Relaxed structures from a DFT study of Si on Ni's site paired with one Ni vacancy in NiSi (Pnma)

They can include metastable forms and reference structures, such as a clean host or a free molecule. Learned potentials proposed many of the starting structures, and made any amorphous part.

A periodic cell (Ni46Si49), relaxed in r2SCAN:
95
Lattice="0 0 -11.1402 0 10.0322 -5.5701 10.2218 0 5.5701" pbc="T T T"
Si 1.658 9.199 -13.461
Si 1.625 5.844 -13.444
Ni 0.039 4.167 -12.863
Ni 0.043 7.54 -12.884
Ni 2.6 7.516 -12.199
Si 4.212 5.852 -11.612
Si 4.179 9.21 -11.614
Si 0.911 7.503 -10.686
Si 6.013 7.527 -10.678
Si 0.923 4.125 -10.627
Si 0.914 1.002 -10.4
Ni 2.552 2.532 -10.089
Ni 2.526 5.849 -10.096
Ni 7.626 5.858 -10.069
Ni 2.505 9.201 -10.092
Ni 7.612 9.191 -10.091
Ni 5.075 2.501 -9.42
Ni 5.077 5.845 -9.41
Ni 5.064 9.21 -9.412
Ni 10.178 9.236 -9.392
Si 3.461 0.841 -8.827
Si 3.474 4.18 -8.812
Si 3.49 7.513 -8.838
Si 8.583 7.529 -8.813
Si 1.495 2.516 -7.998
Si 6.756 2.506 -7.901
Si 1.654 5.834 -7.9
Si 6.749 5.839 -7.873
Si 1.679 9.108 -7.923
Si 6.754 9.199 -7.895
Ni 0.035 0.8 -7.305
Ni 5.142 0.836 -7.316
Ni 0.036 4.223 -7.302
Ni 5.152 4.172 -7.306
Ni 0.05 7.476 -7.312
Ni 5.145 7.532 -7.298
Ni 2.573 0.875 -6.649
Ni 7.761 0.867 -6.646
Ni 2.579 4.144 -6.643
Ni 7.711 4.149 -6.61
Ni 2.601 7.51 -6.617
Ni 7.697 7.522 -6.624
Si 9.305 5.857 -6.056
Si 4.186 2.502 -6.045
Si 4.183 5.837 -6.043
Si 4.176 9.222 -6.041
Si 9.313 9.172 -6.023
Si 9.382 2.611 -5.728
Si 0.904 0.832 -5.126
Si 6.017 0.831 -5.142
Si 0.905 4.199 -5.122
Si 6.003 4.181 -5.112
Si 0.918 7.526 -5.089
Si 6.009 7.529 -5.111
Ni 2.501 2.504 -4.531
Ni 7.579 2.501 -4.49
Ni 2.512 5.856 -4.51
Ni 7.621 5.854 -4.529
Ni 2.5 9.202 -4.531
Ni 7.627 9.165 -4.522
Ni 10.191 5.817 -3.856
Ni 5.071 2.491 -3.844
Ni 5.067 5.861 -3.843
Ni 5.074 9.211 -3.841
Ni 10.188 9.19 -3.834
Si 8.582 0.847 -3.27
Si 3.495 4.191 -3.268
Si 8.623 4.158 -3.297
Si 3.471 7.535 -3.254
Si 8.595 7.504 -3.251
Si 3.448 0.84 -3.232
Si 1.689 2.608 -2.377
Si 6.763 2.507 -2.319
Si 6.762 5.848 -2.338
Si 6.761 9.213 -2.314
Ni 5.153 0.835 -1.742
Ni 5.163 4.178 -1.74
Ni 5.154 7.535 -1.734
Si 0.017 0.868 -1.644
Ni 7.724 0.836 -1.059
Ni 2.445 0.854 -1.069
Ni 7.717 4.181 -1.068
Ni 7.696 7.527 -1.058
Ni 2.6 4.193 -1.039
Si 4.207 2.498 -0.486
Si 9.327 2.517 -0.516
Si 9.301 5.861 -0.441
Si 9.319 9.091 -0.403
Si 6.034 0.832 0.446
Si 6.036 4.184 0.455
Ni 7.64 2.529 1.027
Ni 10.185 2.514 1.713
Ni 10.181 5.851 1.741
Si 8.531 0.838 2.237
Si 8.586 4.178 2.337

A periodic cell (Ni46Si49), relaxed in r2SCAN:
95
Lattice="0 0 -11.1402 0 10.0322 -5.5701 10.2218 0 5.5701" pbc="T T T"
Si 1.653 5.854 -13.472
Si 1.631 9.203 -13.431
Ni 0.037 4.248 -12.854
Ni 0.043 7.496 -12.886
Ni 2.598 7.525 -12.193
Si 4.185 5.846 -11.617
Si 4.202 9.209 -11.609
Si 0.914 4.21 -10.665
Si 0.907 7.545 -10.677
Si 6.015 7.532 -10.676
Si 0.952 0.84 -10.522
Ni 2.51 2.523 -10.106
Ni 2.515 5.848 -10.084
Ni 7.62 5.859 -10.1
Ni 2.514 9.204 -10.107
Ni 7.624 9.198 -10.065
Ni 5.072 2.502 -9.423
Ni 5.07 5.849 -9.415
Ni 5.075 9.215 -9.412
Ni 10.178 9.173 -9.381
Si 3.463 0.837 -8.829
Si 3.479 4.177 -8.817
Si 3.498 7.509 -8.845
Si 8.583 7.499 -8.814
Si 1.65 2.516 -7.906
Si 6.769 2.513 -7.91
Si 1.632 5.824 -7.876
Si 6.764 5.844 -7.91
Si 1.735 9.093 -7.947
Si 6.749 9.204 -7.874
Ni 5.156 0.837 -7.318
Ni 0.035 0.861 -7.296
Ni 0.032 4.167 -7.298
Ni 5.168 4.173 -7.312
Ni 0.057 7.519 -7.313
Ni 5.153 7.525 -7.304
Ni 7.759 0.847 -6.676
Ni 2.594 0.851 -6.623
Ni 2.591 4.168 -6.617
Ni 7.716 4.179 -6.639
Ni 2.609 7.489 -6.618
Ni 7.698 7.515 -6.624
Si 9.317 9.185 -6.063
Si 4.22 2.506 -6.047
Si 9.325 2.606 -5.981
Si 4.208 5.834 -6.041
Si 9.303 5.877 -6.004
Si 4.17 9.206 -6.042
Si 6.047 0.833 -5.137
Si 0.902 0.944 -5.098
Si 0.899 4.083 -5.079
Si 6.038 4.18 -5.111
Si 0.917 7.49 -5.099
Si 6.003 7.516 -5.113
Ni 2.53 2.508 -4.528
Ni 7.625 2.5 -4.517
Ni 2.525 5.854 -4.525
Ni 7.623 5.863 -4.502
Ni 7.621 9.145 -4.544
Ni 2.505 9.174 -4.512
Ni 5.076 2.498 -3.848
Ni 10.167 2.535 -3.811
Ni 5.072 5.846 -3.84
Ni 10.183 5.872 -3.827
Ni 5.061 9.197 -3.842
Ni 10.208 9.287 -3.842
Si 3.479 4.182 -3.262
Si 3.454 0.846 -3.25
Si 8.573 0.841 -3.222
Si 8.574 4.186 -3.235
Si 3.472 7.52 -3.244
Si 8.603 7.533 -3.245
Si 1.536 2.622 -2.468
Si 6.748 2.502 -2.314
Si 6.744 5.846 -2.311
Si 6.764 9.202 -2.338
Si 0.043 0.793 -1.7
Ni 5.136 0.832 -1.738
Ni 5.145 4.172 -1.74
Ni 5.153 7.532 -1.731
Ni 2.485 0.856 -1.104
Ni 2.577 4.162 -1.067
Ni 7.695 7.524 -1.057
Ni 7.708 0.846 -1.034
Ni 7.705 4.17 -1.048
Si 4.173 2.497 -0.49
Si 9.309 5.849 -0.48
Si 9.341 2.521 -0.35
Si 9.305 9.09 -0.383
Si 6.004 0.826 0.449
Si 6 4.185 0.447
Ni 7.601 2.536 1.049
Ni 10.192 5.789 1.71
Si 8.517 0.833 2.184
Si 8.626 4.161 2.28

A periodic cell (Ni46Si49), relaxed in r2SCAN:
95
Lattice="0 0 -11.1402 0 10.0322 -5.5701 10.2218 0 5.5701" pbc="T T T"
Si 1.62 5.848 -13.469
Si 1.647 9.197 -13.457
Ni 0.019 4.157 -12.858
Ni 0.036 7.512 -12.887
Ni 2.6 7.519 -12.202
Si 4.207 5.853 -11.619
Si 4.213 9.206 -11.592
Si 0.901 4.185 -10.683
Si 0.909 7.503 -10.704
Si 6.037 7.549 -10.673
Si 0.952 0.838 -10.514
Ni 2.513 2.528 -10.09
Ni 2.523 5.838 -10.094
Ni 7.619 5.861 -10.1
Ni 2.504 9.193 -10.102
Ni 7.633 9.274 -10.066
Ni 5.079 2.499 -9.4
Ni 5.073 5.861 -9.428
Ni 5.072 9.203 -9.4
Ni 10.177 9.169 -9.379
Si 3.481 0.833 -8.823
Si 3.494 4.184 -8.811
Si 3.478 7.511 -8.836
Si 8.565 7.535 -8.829
Si 1.668 2.514 -7.877
Si 6.771 2.512 -7.863
Si 1.642 5.83 -7.898
Si 6.743 5.874 -7.921
Si 1.661 9.117 -7.935
Si 6.755 9.199 -7.867
Ni 5.168 0.837 -7.299
Ni 0.03 0.851 -7.316
Ni 0.03 4.171 -7.31
Ni 5.17 4.171 -7.291
Ni 0.045 7.502 -7.309
Ni 5.146 7.53 -7.305
Ni 7.744 0.796 -6.68
Ni 2.608 0.834 -6.624
Ni 2.61 4.181 -6.615
Ni 7.689 4.234 -6.641
Ni 2.602 7.499 -6.625
Ni 7.706 7.499 -6.621
Si 4.187 9.211 -6.054
Si 9.296 9.196 -6.083
Si 4.219 2.502 -6.029
Si 4.219 5.842 -6.027
Si 9.31 5.843 -6.031
Si 9.088 2.618 -5.81
Si 0.911 0.828 -5.131
Si 6.071 0.863 -5.092
Si 6.057 4.147 -5.065
Si 0.908 4.179 -5.118
Si 0.917 7.503 -5.108
Si 6.027 7.508 -5.112
Ni 2.513 2.504 -4.525
Ni 7.627 5.789 -4.497
Ni 2.518 5.856 -4.524
Ni 2.515 9.187 -4.531
Ni 7.628 9.155 -4.544
Ni 5.047 2.494 -3.854
Ni 5.074 9.198 -3.858
Ni 10.18 9.172 -3.878
Ni 10.191 2.534 -3.804
Ni 5.074 5.862 -3.832
Ni 10.182 5.856 -3.838
Si 8.56 0.948 -3.28
Si 8.56 4.092 -3.274
Si 3.484 4.202 -3.266
Si 3.472 7.526 -3.251
Si 8.581 7.496 -3.258
Si 3.443 0.825 -3.242
Si 6.778 2.508 -2.442
Si 1.707 2.608 -2.364
Si 6.752 5.852 -2.3
Si 6.754 9.177 -2.349
Ni 5.145 0.849 -1.743
Ni 5.153 4.162 -1.74
Ni 5.151 7.534 -1.733
Ni 2.491 0.841 -1.087
Ni 7.702 0.86 -1.056
Ni 7.696 4.157 -1.056
Ni 7.704 7.542 -1.052
Ni 2.599 4.204 -1.046
Si 4.19 2.5 -0.466
Si 9.313 2.514 -0.451
Si 9.287 5.834 -0.488
Si 9.322 9.117 -0.399
Si 6.023 0.842 0.444
Si 6.016 4.174 0.453
Ni 7.621 2.532 1.053
Ni 10.169 5.843 1.717
Ni 10.183 2.485 1.758
Si 8.51 0.815 2.219
Si 8.577 4.196 2.318
Si 10.188 0.957 3.93

A periodic cell (Ni46Si49), relaxed in r2SCAN:
95
Lattice="0 0 -11.1402 0 10.0322 -5.5701 10.2218 0 5.5701" pbc="T T T"
Si 1.602 5.821 -13.434
Si 1.629 9.165 -13.45
Ni 0.023 7.43 -12.866
Ni 2.602 7.517 -12.188
Si 4.222 5.864 -11.602
Si 4.206 9.198 -11.606
Si 0.915 4.21 -10.76
Si 0.909 7.506 -10.689
Si 6.042 7.52 -10.673
Si 0.952 0.826 -10.468
Ni 2.509 2.538 -10.101
Ni 2.521 5.841 -10.095
Ni 7.641 5.809 -10.075
Ni 2.514 9.198 -10.101
Ni 7.619 9.206 -10.079
Ni 5.072 2.498 -9.407
Ni 5.071 5.854 -9.409
Ni 10.166 9.135 -9.37
Ni 5.074 9.209 -9.413
Si 3.462 0.84 -8.836
Si 3.474 4.18 -8.81
Si 3.481 7.516 -8.838
Si 8.556 7.497 -8.816
Si 1.648 2.521 -7.89
Si 6.76 2.512 -7.898
Si 1.633 5.845 -7.897
Si 6.749 5.851 -7.902
Si 1.663 9.134 -7.936
Si 6.752 9.195 -7.883
Ni 0.038 0.825 -7.319
Ni 5.144 0.836 -7.312
Ni 0.043 4.185 -7.288
Ni 5.152 4.178 -7.298
Ni 0.039 7.545 -7.315
Ni 5.147 7.53 -7.306
Ni 7.735 0.828 -6.663
Ni 2.595 0.826 -6.642
Ni 2.588 4.186 -6.612
Ni 7.664 4.191 -6.634
Ni 2.596 7.516 -6.632
Ni 7.7 7.512 -6.624
Si 9.309 5.731 -6.072
Si 9.314 9.157 -6.074
Si 4.19 2.5 -6.039
Si 9.319 2.791 -5.963
Si 4.189 5.856 -6.037
Si 4.186 9.207 -6.043
Si 0.911 0.805 -5.154
Si 6.035 0.845 -5.13
Si 0.89 4.183 -5.085
Si 5.994 4.177 -5.095
Si 0.916 7.522 -5.13
Si 6.014 7.52 -5.115
Ni 2.501 2.507 -4.533
Ni 7.623 2.527 -4.509
Ni 7.624 5.839 -4.522
Ni 2.505 5.853 -4.514
Ni 2.514 9.179 -4.524
Ni 7.628 9.168 -4.538
Ni 10.184 9.191 -3.869
Ni 5.071 2.49 -3.836
Ni 10.174 2.553 -3.795
Ni 5.065 5.863 -3.837
Ni 10.185 5.851 -3.838
Ni 5.068 9.202 -3.847
Si 8.584 0.85 -3.263
Si 3.494 4.198 -3.272
Si 8.592 7.508 -3.272
Si 3.45 0.84 -3.238
Si 8.57 4.198 -3.216
Si 3.461 7.516 -3.234
Si 1.711 2.632 -2.373
Si 6.748 2.507 -2.308
Si 6.747 5.854 -2.318
Si 6.752 9.197 -2.332
Ni 5.146 0.832 -1.733
Si 0.005 1.026 -1.651
Ni 5.15 4.177 -1.725
Ni 5.16 7.533 -1.735
Ni 2.479 0.848 -1.081
Ni 7.716 0.831 -1.057
Ni 2.631 4.2 -1.065
Ni 7.709 7.533 -1.067
Ni 7.707 4.186 -1.041
Si 4.203 2.494 -0.463
Si 9.316 2.502 -0.476
Si 9.308 5.866 -0.475
Si 9.314 9.162 -0.409
Si 6.037 0.845 0.457
Si 6.023 4.178 0.475
Ni 7.647 2.569 1.055
Ni 10.195 2.439 1.73
Ni 10.181 5.879 1.711
Si 8.508 0.837 2.23
Si 8.736 4.178 2.423

A periodic cell (Ni46Si49), relaxed in r2SCAN:
95
Lattice="0 0 -11.1402 0 10.0322 -5.5701 10.2218 0 5.5701" pbc="T T T"
Si 1.652 5.752 -13.43
Si 1.65 9.168 -13.448
Ni 0.023 4.212 -12.872
Ni 0.036 7.513 -12.884
Ni 2.589 7.449 -12.217
Si 4.166 5.824 -11.655
Si 4.184 9.18 -11.612
Si 1.055 4.2 -10.779
Si 0.903 7.503 -10.698
Si 6.006 7.522 -10.693
Si 0.934 0.851 -10.529
Ni 2.516 2.493 -10.088
Ni 2.524 5.884 -10.079
Ni 7.607 5.852 -10.096
Ni 2.505 9.176 -10.107
Ni 7.621 9.201 -10.078
Ni 5.05 2.502 -9.428
Ni 5.055 5.846 -9.427
Ni 5.076 9.205 -9.413
Ni 10.175 9.174 -9.38
Si 3.458 0.822 -8.811
Si 3.46 4.182 -8.849
Si 3.492 7.526 -8.818
Si 8.571 7.506 -8.817
Si 1.654 2.509 -7.884
Si 6.731 2.506 -7.899
Si 1.649 5.85 -7.893
Si 6.729 5.856 -7.898
Si 1.704 9.125 -7.931
Si 6.755 9.198 -7.886
Ni 0.05 0.838 -7.292
Ni 5.139 0.829 -7.299
Ni 0.043 4.188 -7.307
Ni 5.143 4.176 -7.314
Ni 0.059 7.502 -7.295
Ni 5.148 7.539 -7.293
Ni 7.727 0.84 -6.659
Ni 2.598 0.827 -6.624
Ni 2.603 4.183 -6.635
Ni 7.697 4.182 -6.632
Ni 2.602 7.515 -6.61
Ni 7.7 7.519 -6.624
Si 4.195 2.511 -6.029
Si 9.318 2.611 -5.955
Si 4.202 5.847 -6.034
Si 9.307 5.856 -6.028
Si 4.171 9.222 -6.046
Si 9.319 9.185 -6.045
Si 6.028 0.837 -5.123
Si 0.932 0.852 -5.102
Si 0.911 4.183 -5.13
Si 6.019 4.178 -5.11
Si 0.93 7.494 -5.08
Si 6.016 7.527 -5.105
Ni 2.515 2.525 -4.524
Ni 7.619 2.501 -4.511
Ni 2.529 5.836 -4.512
Ni 7.623 5.854 -4.52
Ni 2.504 9.203 -4.534
Ni 7.631 9.173 -4.527
Ni 10.201 5.824 -3.854
Ni 5.075 2.504 -3.836
Ni 10.195 2.57 -3.819
Ni 5.074 5.854 -3.837
Ni 5.072 9.211 -3.846
Ni 10.194 9.2 -3.843
Si 3.454 0.84 -3.273
Si 8.582 4.191 -3.252
Si 3.472 7.531 -3.268
Si 8.59 0.845 -3.236
Si 3.493 4.198 -3.179
Si 8.608 7.51 -3.249
Si 6.764 2.496 -2.318
Si 1.741 2.781 -2.295
Si 6.766 5.864 -2.326
Si 6.755 9.198 -2.325
Ni 5.139 0.828 -1.748
Si 0.051 0.873 -1.713
Ni 5.185 4.179 -1.728
Ni 5.155 7.536 -1.747
Ni 2.479 0.92 -1.116
Ni 7.701 4.182 -1.058
Ni 7.708 7.532 -1.053
Ni 7.715 0.833 -1.043
Si 4.154 2.526 -0.522
Si 9.316 2.518 -0.461
Si 9.303 5.848 -0.458
Si 9.318 9.12 -0.4
Si 6.006 0.843 0.436
Si 5.995 4.179 0.447
Ni 7.612 2.535 1.032
Ni 10.187 5.832 1.738
Ni 10.212 2.512 1.766
Si 8.506 0.85 2.237
Si 8.566 4.186 2.312

A periodic cell (Ni46Si49), relaxed in r2SCAN:
95
Lattice="0 0 -11.1402 0 10.0322 -5.5701 10.2218 0 5.5701" pbc="T T T"
Si 1.658 5.864 -13.479
Si 1.636 9.178 -13.455
Ni 0.051 4.228 -12.897
Ni 0.035 7.495 -12.875
Ni 2.609 7.519 -12.197
Si 4.217 5.858 -11.611
Si 4.21 9.207 -11.603
Si 0.911 4.201 -10.696
Si 0.917 7.503 -10.703
Si 6.009 7.543 -10.676
Si 0.976 0.836 -10.419
Ni 2.512 2.539 -10.1
Ni 2.53 5.843 -10.096
Ni 7.608 5.868 -10.091
Ni 2.514 9.201 -10.111
Ni 7.613 9.157 -10.049
Ni 5.082 2.476 -9.406
Ni 5.074 5.849 -9.412
Ni 10.156 9.147 -9.372
Ni 5.088 9.247 -9.421
Si 3.441 0.835 -8.836
Si 3.489 4.172 -8.818
Si 3.512 7.526 -8.846
Si 8.559 7.484 -8.784
Si 1.69 9.087 -7.96
Si 6.774 2.381 -7.854
Si 1.636 2.526 -7.884
Si 1.658 5.84 -7.909
Si 6.746 5.826 -7.876
Si 6.751 9.191 -7.873
Ni 0.029 0.836 -7.324
Ni 5.135 0.835 -7.307
Ni 0.035 4.208 -7.305
Ni 5.159 4.165 -7.306
Ni 0.051 7.475 -7.327
Ni 5.155 7.531 -7.29
Ni 2.594 0.836 -6.634
Ni 7.684 4.1 -6.645
Ni 2.609 4.184 -6.627
Ni 2.614 7.501 -6.626
Ni 7.693 7.511 -6.609
Si 9.309 9.183 -6.055
Si 4.21 2.496 -6.033
Si 9.304 2.623 -5.963
Si 4.217 5.845 -6.041
Si 9.278 5.838 -6.036
Si 4.178 9.215 -6.048
Si 6.164 0.835 -5.219
Si 0.901 0.836 -5.128
Si 0.917 4.2 -5.133
Si 6.009 4.16 -5.106
Si 0.911 7.502 -5.126
Si 6.022 7.54 -5.083
Ni 2.514 2.502 -4.541
Ni 7.613 2.546 -4.479
Ni 7.608 5.835 -4.521
Ni 2.53 5.86 -4.526
Ni 2.512 9.164 -4.53
Ni 7.631 9.192 -4.531
Ni 5.088 2.456 -3.851
Ni 10.186 9.169 -3.868
Ni 10.156 2.556 -3.802
Ni 5.074 5.854 -3.841
Ni 10.184 5.856 -3.847
Ni 5.082 9.227 -3.836
Si 8.557 0.835 -3.274
Si 3.512 4.178 -3.276
Si 8.576 7.515 -3.264
Si 3.455 0.836 -3.244
Si 8.559 4.219 -3.213
Si 3.489 7.531 -3.248
Si 1.69 2.616 -2.39
Si 6.751 2.512 -2.303
Si 6.746 5.877 -2.306
Si 6.774 9.322 -2.284
Ni 5.15 0.836 -1.743
Ni 5.155 4.173 -1.719
Ni 5.159 7.538 -1.736
Si 0.01 0.835 -1.624
Ni 2.399 0.835 -1.094
Ni 7.718 0.836 -1.061
Ni 2.614 4.203 -1.056
Ni 7.684 7.603 -1.075
Ni 7.693 4.192 -1.039
Si 4.178 2.489 -0.478
Si 9.309 2.52 -0.485
Si 9.278 5.865 -0.466
Si 9.304 9.08 -0.393
Si 6.018 0.836 0.426
Si 6.022 4.163 0.488
Ni 7.631 2.511 1.039
Ni 10.187 2.534 1.702
Ni 10.184 5.847 1.723
Si 8.532 0.836 2.29
Si 8.576 4.188 2.307

A periodic cell (Ni46Si49), relaxed in r2SCAN:
95
Lattice="0 0 -11.1402 0 10.0322 -5.5701 10.2218 0 5.5701" pbc="T T T"
Si 1.656 5.871 -13.478
Si 1.653 9.194 -13.463
Ni 0.074 4.205 -12.863
Ni 0.036 7.525 -12.888
Ni 2.602 7.526 -12.195
Si 4.206 5.855 -11.606
Si 4.205 9.2 -11.607
Si 0.899 4.194 -10.685
Si 0.895 7.516 -10.702
Si 0.927 0.846 -10.564
Si 6.037 7.51 -10.647
Ni 2.499 2.518 -10.11
Ni 2.51 5.85 -10.1
Ni 7.625 5.823 -10.075
Ni 2.514 9.198 -10.102
Ni 7.612 9.221 -10.079
Ni 5.074 2.518 -9.404
Ni 5.083 5.83 -9.399
Ni 5.077 9.203 -9.41
Ni 10.177 9.181 -9.384
Si 3.464 0.846 -8.832
Si 3.453 4.178 -8.83
Si 3.497 7.5 -8.842
Si 8.566 7.514 -8.832
Si 8.557 4.185 -8.684
Si 1.624 2.509 -7.901
Si 6.762 2.625 -7.853
Si 1.627 5.842 -7.906
Si 1.715 9.094 -7.942
Si 6.751 9.179 -7.87
Si 6.763 5.735 -7.84
Ni 0.033 0.828 -7.295
Ni 5.147 0.838 -7.314
Ni 0.025 4.188 -7.319
Ni 5.133 4.175 -7.3
Ni 0.046 7.5 -7.294
Ni 5.152 7.524 -7.308
Ni 7.72 0.905 -6.682
Ni 2.599 0.842 -6.634
Ni 2.595 4.177 -6.634
Ni 2.603 7.493 -6.619
Ni 7.691 7.458 -6.64
Si 9.268 5.834 -6.071
Si 4.214 2.512 -6.037
Si 9.236 2.638 -6.026
Si 4.213 5.84 -6.038
Si 4.191 9.199 -6.042
Si 9.297 9.173 -6.044
Si 6.174 4.177 -5.211
Si 0.916 0.843 -5.127
Si 6.021 0.844 -5.131
Si 0.909 4.182 -5.124
Si 0.917 7.5 -5.096
Si 6.004 7.515 -5.116
Ni 2.52 2.505 -4.541
Ni 7.619 2.464 -4.492
Ni 2.527 5.855 -4.528
Ni 7.623 5.897 -4.501
Ni 7.619 9.144 -4.536
Ni 2.511 9.185 -4.529
Ni 5.098 2.533 -3.858
Ni 5.094 5.821 -3.859
Ni 10.163 5.854 -3.854
Ni 10.152 2.529 -3.833
Ni 5.068 9.205 -3.842
Ni 10.195 9.214 -3.826
Si 3.488 0.846 -3.26
Si 3.507 4.193 -3.284
Si 8.553 4.189 -3.278
Si 3.494 7.516 -3.253
Si 8.566 0.82 -3.211
Si 8.589 7.536 -3.222
Si 1.725 2.602 -2.382
Si 6.753 2.497 -2.306
Si 6.754 5.861 -2.317
Si 6.751 9.211 -2.313
Si 0.028 0.835 -1.73
Ni 5.15 0.835 -1.72
Ni 5.157 4.177 -1.742
Ni 5.162 7.528 -1.721
Ni 2.512 0.832 -1.097
Ni 2.599 4.207 -1.055
Ni 7.707 4.182 -1.065
Ni 7.703 0.828 -1.031
Ni 7.697 7.532 -1.043
Si 4.187 2.504 -0.472
Si 9.31 2.521 -0.465
Si 9.297 5.841 -0.45
Si 9.296 9.117 -0.395
Si 6.013 4.18 0.439
Si 6.032 0.851 0.484
Ni 7.631 2.565 1.049
Ni 10.188 2.505 1.747
Ni 10.177 5.831 1.737
Si 8.478 0.836 2.209

A periodic cell (Ni46Si49), relaxed in r2SCAN:
95
Lattice="0 0 -11.1402 0 10.0322 -5.5701 10.2218 0 5.5701" pbc="T T T"
Si 1.651 9.213 -13.469
Si 1.664 5.852 -13.448
Ni 0.033 4.218 -12.886
Ni 0.058 7.513 -12.848
Ni 2.604 7.541 -12.206
Si 4.189 5.837 -11.638
Si 4.191 9.217 -11.644
Si 0.935 4.148 -10.695
Si 0.941 7.513 -10.656
Si 5.975 7.538 -10.714
Si 0.942 0.929 -10.647
Ni 2.467 2.517 -10.123
Ni 2.529 5.854 -10.105
Ni 7.604 5.926 -10.134
Ni 2.54 9.208 -10.091
Ni 7.608 9.053 -10.048
Ni 5.059 2.502 -9.427
Ni 0.003 5.792 -9.421
Ni 5.041 5.861 -9.445
Ni 5.094 9.245 -9.446
Ni 10.192 9.245 -9.412
Si 3.436 0.856 -8.829
Si 3.436 4.161 -8.843
Si 3.485 7.542 -8.842
Si 8.613 7.496 -8.771
Si 1.467 2.491 -8.015
Si 6.717 5.884 -7.959
Si 6.759 2.459 -7.913
Si 1.686 5.82 -7.895
Si 6.741 9.147 -7.868
Si 1.678 9.183 -7.902
Ni 5.121 4.181 -7.354
Ni 5.154 0.854 -7.331
Ni 0.077 7.462 -7.345
Ni 5.136 7.529 -7.302
Ni 0.072 0.773 -7.213
Ni 0.061 4.216 -7.235
Si 8.959 2.464 -6.794
Ni 7.629 4.271 -6.676
Ni 2.597 0.881 -6.635
Ni 2.575 4.104 -6.646
Ni 2.604 7.524 -6.635
Ni 7.693 7.478 -6.609
Si 4.132 5.848 -6.079
Si 4.222 2.496 -6.041
Si 9.306 5.842 -6.016
Si 9.327 9.136 -5.969
Si 4.179 9.203 -6.037
Si 6.234 0.711 -5.314
Ni 8.898 0.986 -5.202
Si 5.913 4.279 -5.202
Si 0.923 0.829 -5.054
Si 0.924 4.163 -5.065
Si 0.915 7.545 -5.11
Si 6 7.537 -5.099
Ni 2.528 2.5 -4.534
Si 7.659 2.689 -4.48
Ni 2.51 5.844 -4.507
Ni 7.589 5.878 -4.544
Ni 2.493 9.213 -4.534
Ni 7.614 9.16 -4.524
Ni 5.292 2.449 -3.927
Ni 5.036 5.86 -3.85
Ni 5.053 9.2 -3.842
Ni 10.183 9.173 -3.807
Si 3.507 0.858 -3.28
Si 3.506 4.142 -3.275
Si 3.451 7.538 -3.267
Si 8.588 7.494 -3.271
Si 8.627 4.321 -3.16
Si 8.568 0.692 -3.054
Si 1.662 2.495 -2.351
Si 6.743 5.848 -2.353
Si 6.753 9.264 -2.312
Si 6.751 2.475 -2.148
Ni 0.061 0.726 -1.753
Ni 5.174 4.175 -1.753
Ni 5.132 7.511 -1.762
Ni 5.157 0.816 -1.749
Ni 2.585 0.847 -1.072
Ni 2.607 4.157 -1.076
Ni 7.664 7.528 -1.099
Ni 7.726 0.783 -0.98
Ni 7.726 4.208 -1.03
Si 4.213 2.501 -0.481
Si 9.34 2.499 -0.454
Si 9.257 9.03 -0.546
Si 9.323 5.886 -0.43
Si 6.006 0.819 0.459
Si 6.032 4.185 0.468
Ni 7.628 2.496 1.021
Ni 10.203 5.86 1.745
Ni 10.134 2.495 1.796
Si 8.556 4.249 2.24
Si 8.52 0.8 2.379

A periodic cell (Ni46Si49), relaxed in r2SCAN:
95
Lattice="0 0 -11.1402 0 10.0322 -5.5701 10.2218 0 5.5701" pbc="T T T"
Si 1.652 5.875 -13.476
Si 1.693 9.234 -13.452
Ni 0.058 4.276 -13.015
Ni 0.049 7.611 -12.932
Ni 2.6 7.517 -12.2
Si 4.146 5.819 -11.601
Si 4.201 9.193 -11.622
Si 0.625 3.553 -10.835
Si 0.891 7.478 -10.732
Si 6.017 7.545 -10.701
Si 1.131 0.863 -10.634
Ni 7.63 5.924 -10.154
Ni 2.554 2.555 -10.084
Ni 2.463 5.858 -10.054
Ni 2.519 9.151 -10.098
Ni 7.593 9.306 -10.06
Ni 5.068 2.539 -9.422
Ni 5.057 5.862 -9.445
Ni 5.049 9.175 -9.417
Ni 10.204 9.354 -9.373
Si 8.593 7.601 -8.874
Si 3.479 0.857 -8.824
Si 3.455 4.215 -8.803
Si 3.454 7.484 -8.818
Si 1.562 2.519 -7.958
Si 6.748 5.921 -7.992
Si 6.719 2.527 -7.88
Si 1.696 9.168 -7.913
Si 6.71 9.181 -7.872
Si 1.584 5.837 -7.824
Ni 5.149 0.849 -7.302
Ni 0.004 4.135 -7.314
Ni 5.151 4.207 -7.309
Ni 5.134 7.486 -7.304
Ni 0.074 0.792 -7.196
Ni 0.048 7.641 -7.236
Si 9.058 2.542 -6.876
Ni 7.655 0.745 -6.674
Ni 7.66 4.326 -6.729
Ni 2.606 0.879 -6.62
Ni 2.583 4.159 -6.607
Ni 2.597 7.502 -6.612
Ni 7.698 7.512 -6.636
Si 9.292 5.896 -6.23
Si 4.209 9.169 -6.051
Si 4.213 2.536 -6.036
Si 4.208 5.823 -5.994
Si 9.297 9.171 -5.997
Si 6.007 0.861 -5.096
Si 0.885 4.175 -5.091
Si 6.085 4.161 -5.08
Si 6.054 7.457 -5.097
Si 0.9 7.598 -5.067
Si 0.931 0.808 -5.037
Ni 9.319 1.655 -4.902
Ni 2.511 2.519 -4.526
Ni 2.496 5.856 -4.519
Ni 7.6 9.134 -4.537
Ni 2.556 9.169 -4.51
Ni 7.811 5.646 -4.448
Si 10.185 5.427 -3.975
Ni 5.07 2.52 -3.854
Ni 5.059 9.158 -3.859
Ni 5.098 5.835 -3.823
Ni 10.189 9.098 -3.844
Si 8.666 3.553 -3.437
Si 3.481 0.824 -3.304
Si 3.448 4.19 -3.237
Si 3.479 7.492 -3.247
Si 8.608 7.486 -3.237
Si 8.53 0.797 -3.04
Si 1.661 2.479 -2.355
Si 6.724 9.152 -2.365
Si 6.694 2.513 -2.299
Si 6.813 5.833 -2.327
Ni 0.076 0.69 -1.77
Ni 5.161 4.212 -1.757
Ni 5.132 0.829 -1.735
Ni 5.154 7.48 -1.742
Ni 2.646 0.839 -1.101
Ni 7.736 4.16 -1.081
Ni 7.713 7.558 -1.057
Ni 7.67 0.823 -0.988
Ni 2.521 4.139 -1.038
Si 4.227 2.548 -0.484
Si 9.325 5.881 -0.516
Si 9.322 2.479 -0.428
Si 9.289 9.237 -0.382
Si 6.058 4.197 0.428
Si 5.983 0.827 0.487
Ni 7.61 2.482 1.05
Ni 10.179 5.899 1.69
Ni 10.134 2.487 1.806
Si 8.549 4.244 2.206
Si 8.577 0.754 2.278
